Relaxed structures: Fm-3m Na2Te(110) on P31c Ge3N4(10-10)

4 cells of Na2Te(110) on 3 of Ge3N4(10-10), with [1-10] along [1-213]; the film is strained by +0.6% and −1.6% in the plane and +0.4% along its normal. The learned potential PET-MAD placed the film on the substrate, for up to three pairs of terminations. DFT then relaxed up to 6 Å on each side of the interface, with the rest of the substrate held and the rest of the film rigid, and the same atoms of each slab alone.

The interface (108 Ge, 144 N, 64 Na and 32 Te atoms), relaxed in r2SCAN+rVV10:
348
Lattice="5.9356 8.2073 0 -11.8711 8.2073 0 0 0 53.76" pbc="T T F"
Ge -0.078 0.799 6.662
Ge -6.013 9.007 6.662
Ge -0.078 9.007 6.662
N -10.157 9.271 6.808
N -4.222 9.271 6.808
N 1.714 9.271 6.808
N -3.684 4.078 7.017
N 2.252 4.078 7.017
N -3.684 12.286 7.017
N -5.828 7.285 7.243
N 0.108 7.285 7.243
N -5.828 15.492 7.243
N -1.425 1.734 7.292
N -7.36 9.942 7.292
N -1.425 9.942 7.292
Ge -3.189 2.467 7.356
Ge -9.124 10.674 7.356
Ge -3.189 10.674 7.356
N -8.726 6.63 7.634
N -2.79 6.63 7.634
N 3.145 6.63 7.634
Ge -10.057 7.738 7.903
Ge -4.122 7.738 7.903
Ge 1.814 7.738 7.903
Ge -3.124 4.948 8.479
Ge 2.812 4.948 8.479
Ge -7.123 6.827 8.466
Ge -1.187 6.827 8.466
Ge 4.748 6.827 8.466
Ge -3.124 13.155 8.479
Ge -1.251 1.698 9.205
N -7.273 5.161 9.191
N -1.338 5.161 9.191
Ge -7.186 9.905 9.205
Ge -1.251 9.905 9.205
N -7.273 13.368 9.191
N -2.868 2.528 9.306
N -8.803 10.736 9.306
N -2.868 10.736 9.306
N 0.208 2.604 9.713
N -10.173 8.212 9.678
N -7.145 8.18 9.713
N -4.238 8.212 9.678
N -1.21 8.18 9.713
N 1.698 8.212 9.678
N 4.726 8.18 9.713
N -5.728 10.812 9.713
N 0.208 10.812 9.713
N -4.372 5.278 9.855
N 1.564 5.278 9.855
N -4.372 13.486 9.855
Ge -5.962 4.372 10.192
Ge -0.026 4.372 10.192
Ge -5.962 12.579 10.192
Ge -10.144 9.935 10.259
Ge -4.208 9.935 10.259
Ge 1.727 9.935 10.259
Ge -4.184 6.816 10.841
Ge 1.751 6.816 10.841
Ge -4.184 15.023 10.841
Ge -7.14 7.851 11.485
Ge -1.205 7.851 11.485
Ge 4.731 7.851 11.485
N -8.644 6.915 11.919
N -5.676 6.886 11.902
N -2.708 6.915 11.919
N 0.26 6.886 11.902
N 3.227 6.915 11.919
N -5.676 15.093 11.902
N -0.373 4.104 12.016
N -6.308 12.311 12.016
N -0.373 12.311 12.016
N -10.256 9.984 12.088
N -4.32 9.984 12.088
N 1.616 9.984 12.088
N -1.352 1.226 12.406
N -7.288 9.433 12.406
N -1.352 9.433 12.406
Ge -0.001 2.436 12.696
Ge -5.936 10.643 12.696
Ge -0.001 10.643 12.696
Ge -5.936 5.526 13.121
Ge -0.001 5.526 13.121
Ge -5.936 13.734 13.121
Ge -8.904 9.63 13.281
Ge -2.968 9.63 13.281
Ge 2.967 9.63 13.281
Ge -8.904 6.54 13.706
Ge -2.968 6.54 13.706
Ge 2.967 6.54 13.706
N -4.32 5.329 13.995
N 1.616 5.329 13.995
N -4.32 13.537 13.995
N -7.288 5.88 14.314
N -1.352 5.88 14.314
N -7.288 14.088 14.314
N -9.276 8.207 14.386
N -3.341 8.207 14.386
N 2.595 8.207 14.386
N -2.708 2.782 14.5
N 0.26 2.811 14.483
N -8.644 10.99 14.5
N -5.676 11.019 14.483
N -2.708 10.99 14.5
N 0.26 11.019 14.483
Ge -4.173 3.767 14.954
Ge 1.762 3.767 14.954
Ge -4.173 11.975 14.954
Ge -1.206 2.712 15.563
Ge -7.141 10.92 15.563
Ge -1.206 10.92 15.563
Ge -7.141 5.832 16.146
Ge -1.206 5.832 16.146
Ge -7.141 14.039 16.146
Ge -8.904 8.452 16.17
Ge -2.968 8.452 16.17
Ge 2.967 8.452 16.17
N -1.352 1.101 16.437
N -7.288 9.309 16.437
N -1.352 9.309 16.437
N -8.644 6.717 16.738
N -2.708 6.717 16.738
N 3.227 6.717 16.738
N -4.168 4.104 16.755
N -1.201 4.104 16.755
N 1.767 4.104 16.755
N -5.676 6.717 16.771
N 0.26 6.717 16.771
N -7.136 12.311 16.755
N -4.168 12.311 16.755
N -1.201 12.311 16.755
N -5.676 14.925 16.771
N -10.255 9.309 17.073
N -4.32 9.309 17.073
N 1.616 9.309 17.073
Ge -0.001 0.245 17.34
Ge -5.936 8.452 17.34
Ge -0.001 8.452 17.34
Ge -4.173 5.832 17.364
Ge 1.762 5.832 17.364
Ge -4.173 14.039 17.364
Ge 1.762 2.712 17.947
Ge -4.173 10.92 17.947
Ge 1.762 10.92 17.947
Ge -1.206 3.767 18.556
Ge -7.141 11.975 18.556
Ge -1.206 11.975 18.556
N -2.708 2.811 19.027
N 0.26 2.782 19.01
N -8.644 11.019 19.027
N -5.676 10.99 19.01
N -2.708 11.019 19.027
N 0.26 10.99 19.01
N -6.308 8.207 19.124
N -0.373 8.207 19.124
N 5.563 8.207 19.124
N -4.32 5.88 19.196
N 1.616 5.88 19.196
N -4.32 14.088 19.196
N -7.288 5.329 19.514
N -1.352 5.329 19.514
N -7.288 13.537 19.514
Ge -5.936 6.54 19.804
Ge -0.001 6.54 19.804
Ge -5.936 14.747 19.804
Ge -0.001 1.423 20.228
Ge -5.936 9.63 20.228
Ge -0.001 9.63 20.228
Ge -2.968 5.526 20.389
Ge 2.967 5.526 20.389
Ge -2.968 13.734 20.389
Ge -2.968 2.436 20.814
Ge -8.904 10.643 20.814
Ge -2.968 10.643 20.814
N -10.255 9.433 21.103
N -4.32 9.433 21.103
N 1.616 9.433 21.103
N -1.352 1.777 21.421
N -7.288 9.984 21.421
N -1.352 9.984 21.421
N -3.341 4.104 21.493
N 2.595 4.104 21.493
N -3.341 12.311 21.493
N -8.644 6.886 21.607
N -5.676 6.915 21.591
N -2.708 6.886 21.607
N 0.26 6.915 21.591
N 3.227 6.886 21.607
N -5.676 15.122 21.591
Ge -10.108 7.853 22.022
Ge -4.172 7.864 22.039
Ge 1.76 7.873 22.068
Ge -7.146 6.803 22.682
Ge -1.213 6.839 22.662
Ge 4.72 6.824 22.673
Ge -1.185 9.986 23.226
Ge -1.252 1.738 23.258
Ge -2.97 4.374 23.293
Ge 2.94 4.378 23.316
Ge -7.142 9.917 23.269
Ge -3.005 12.573 23.305
N -7.322 5.228 23.613
N -1.411 5.327 23.709
N -7.326 13.475 23.671
N -10.099 8.198 23.786
N -4.184 8.178 23.813
N 1.769 8.233 23.848
N 4.686 8.21 23.833
N -1.199 8.266 23.784
N -8.649 10.829 23.785
N -2.728 10.823 23.797
N 0.265 10.891 23.791
N -2.726 2.643 23.889
N -7.201 8.182 23.876
N 0.124 2.563 24.139
N -4.303 5.128 24.341
N 1.658 5.209 24.342
Ge -10.111 9.931 24.307
N -5.791 10.715 24.275
N -4.274 13.399 24.347
Ge -4.111 9.878 24.436
Ge 1.701 9.959 24.442
Ge -6.006 4.338 24.602
Ge -0.1 4.968 25.028
Ge -6.043 13.145 24.983
Ge -4.283 6.824 25.07
Ge 1.821 6.887 25.113
Ge -4.161 15.099 25.052
Ge -1.183 7.777 25.529
Ge 4.688 7.775 25.625
Ge -7.139 7.703 25.681
N 0.176 6.662 25.93
N -5.797 14.829 25.887
Ge -0.198 2.369 26.047
N -2.814 7.117 26.142
N -10.279 9.993 26.131
N -5.682 6.871 26.182
Ge -6.065 10.467 26.157
N -4.264 9.899 26.323
N 1.582 9.98 26.289
N -0.547 12.228 26.306
N 3.086 7.226 26.368
N -8.869 7.306 26.369
N -0.624 4.03 26.509
Na -2.996 4.368 26.489
N -6.538 12.158 26.491
N -1.29 1.083 26.645
N -1.305 9.18 26.733
N -7.259 9.262 26.769
Ge -0.099 10.618 26.903
Ge -3.095 8.688 27.142
Ge -9.086 9.095 27.113
Ge 2.845 9.029 27.394
Na -6.003 5.511 27.975
Na -4.581 14.845 28.01
Na 0.059 7.859 28.375
Na 3.456 6.368 28.577
Te -6.109 12.434 28.561
Na -0.079 3.599 28.766
Na -3.158 11.311 28.844
Na -6.373 8.871 28.997
Te -3.443 7.783 29.463
Te -9.881 9.354 29.533
Te -0.118 10.961 29.496
Te 2.142 7.56 31.451
Na 2.13 10.751 31.489
Na -0.892 0.652 31.582
Na -1.01 6.894 31.621
Te -0.962 3.748 31.678
Na -6.863 4.765 31.727
Na -9.639 6.963 31.747
Na -6.894 10.952 31.659
Te -3.979 12.143 31.732
Te -6.755 7.834 31.85
Na 1.915 4.638 31.883
Na -4.012 9.144 32.043
Na 0.597 2.71 34.258
Te -5.339 3.721 34.258
Na -2.372 4.734 34.259
Na -5.338 6.814 34.258
Na 3.565 6.814 34.258
Te -11.275 7.825 34.258
Te -2.371 7.825 34.258
Na -8.307 8.837 34.259
Na 0.596 8.837 34.259
Na -2.37 10.918 34.258
Te -8.307 11.928 34.258
Na -5.34 12.941 34.259
Na -0.888 0.63 36.823
Na -3.854 2.71 36.822
Te -0.887 3.721 36.822
Na -6.824 4.734 36.823
Na 2.08 4.734 36.823
Na -9.79 6.814 36.822
Na -0.886 6.814 36.822
Te -6.823 7.825 36.822
Te 2.08 7.825 36.822
Na -3.856 8.837 36.823
Na -6.822 10.918 36.822
Te -3.855 11.928 36.822
Na 0.597 2.71 39.385
Te -5.339 3.721 39.385
Na -2.372 4.734 39.386
Na -5.338 6.814 39.385
Na 3.565 6.814 39.385
Te -11.275 7.825 39.385
Te -2.371 7.825 39.385
Na -8.307 8.837 39.386
Na 0.596 8.837 39.386
Na -2.37 10.918 39.385
Te -8.307 11.928 39.385
Na -5.34 12.941 39.386
Na -0.888 0.63 41.95
Na -3.854 2.71 41.949
Te -0.887 3.721 41.949
Na -6.824 4.734 41.95
Na 2.08 4.734 41.95
Na -9.79 6.814 41.949
Na -0.886 6.814 41.949
Te -6.823 7.825 41.949
Te 2.08 7.825 41.949
Na -3.856 8.837 41.95
Na -6.822 10.918 41.949
Te -3.855 11.928 41.949
Na 0.579 2.725 44.502
Na -2.36 4.725 44.499
Na -5.356 6.828 44.502
Na 3.547 6.828 44.502
Na -8.295 8.828 44.499
Na 0.608 8.828 44.499
Na -2.389 10.932 44.502
Na -5.328 12.932 44.499
Te -5.341 3.724 44.564
Te -11.277 7.828 44.564
Te -2.374 7.828 44.564
Te -8.309 11.932 44.564
Na -1.04 0.73 46.957
Na -3.7 2.629 46.951
Te -0.885 3.73 47.019
Na -6.975 4.833 46.957
Na 1.928 4.833 46.957
Na -9.635 6.732 46.951
Na -0.732 6.732 46.951
Te -6.82 7.833 47.019
Te 2.083 7.833 47.019
Na -4.008 8.937 46.957
Na -6.667 10.836 46.951
Te -3.853 11.937 47.019

The strained slab of Fm-3m Na2Te(110) alone (64 Na and 32 Te atoms), relaxed in r2SCAN+rVV10:
96
Lattice="5.9356 8.2073 0 -11.8711 8.2073 0 0 0 32" pbc="T T F"
Te -5.265 3.851 7.048
Te -11.204 7.953 7.045
Te -2.297 7.955 7.048
Te -8.234 12.056 7.045
Na 0.808 2.76 7.122
Na -2.437 4.942 7.127
Na -5.124 6.864 7.131
Na 3.777 6.861 7.131
Na -8.375 9.043 7.125
Na 0.533 9.043 7.122
Na -2.155 10.967 7.132
Na -5.403 13.145 7.117
Te -0.814 3.846 9.547
Te 2.153 7.95 9.548
Te -6.749 7.955 9.548
Te -3.782 12.058 9.547
Na -0.803 0.743 9.582
Na -3.796 2.845 9.583
Na 2.165 4.845 9.581
Na -6.737 4.852 9.583
Na -0.828 6.948 9.582
Na -9.732 6.954 9.58
Na -3.768 8.956 9.584
Na -6.761 11.058 9.581
Na 0.672 2.837 12.152
Te -5.265 3.847 12.151
Na -2.297 4.86 12.152
Na -5.264 6.94 12.152
Na 3.64 6.94 12.152
Te -11.2 7.951 12.151
Te -2.297 7.951 12.151
Na -8.233 8.963 12.152
Na 0.67 8.963 12.152
Na -2.296 11.044 12.152
Te -8.232 12.054 12.151
Na -5.265 13.067 12.152
Na -0.814 0.756 14.716
Na -3.78 2.837 14.715
Te -0.813 3.847 14.715
Na -6.749 4.86 14.716
Na 2.154 4.86 14.716
Na -9.715 6.94 14.715
Na -0.812 6.94 14.715
Te -6.748 7.951 14.715
Te 2.155 7.951 14.715
Na -3.781 8.963 14.716
Na -6.748 11.044 14.715
Te -3.781 12.054 14.715
Na 0.672 2.837 17.279
Te -5.265 3.847 17.278
Na -2.297 4.86 17.279
Na -5.264 6.94 17.279
Na 3.64 6.94 17.279
Te -11.2 7.951 17.278
Te -2.297 7.951 17.278
Na -8.233 8.963 17.279
Na 0.67 8.963 17.279
Na -2.296 11.044 17.279
Te -8.232 12.054 17.278
Na -5.265 13.067 17.279
Na -0.814 0.756 19.843
Na -3.78 2.837 19.842
Te -0.813 3.847 19.842
Na -6.749 4.86 19.843
Na 2.154 4.86 19.843
Na -9.715 6.94 19.842
Na -0.812 6.94 19.842
Te -6.748 7.951 19.842
Te 2.155 7.951 19.842
Na -3.781 8.963 19.843
Na -6.748 11.044 19.842
Te -3.781 12.054 19.842
Na 0.654 2.851 22.395
Na -2.285 4.851 22.393
Na -5.282 6.955 22.395
Na 3.621 6.955 22.395
Na -8.221 8.955 22.393
Na 0.682 8.955 22.393
Na -2.314 11.058 22.395
Na -5.253 13.058 22.393
Te -5.267 3.851 22.457
Te -11.203 7.954 22.457
Te -2.299 7.954 22.457
Te -8.235 12.058 22.457
Na -0.965 0.856 24.85
Na -3.625 2.755 24.845
Na -6.901 4.96 24.85
Na 2.002 4.96 24.85
Na -9.561 6.858 24.845
Na -0.658 6.859 24.845
Na -3.933 9.063 24.85
Na -6.593 10.962 24.845
Te -0.81 3.856 24.912
Te -6.746 7.96 24.912
Te 2.157 7.96 24.912
Te -3.778 12.063 24.912
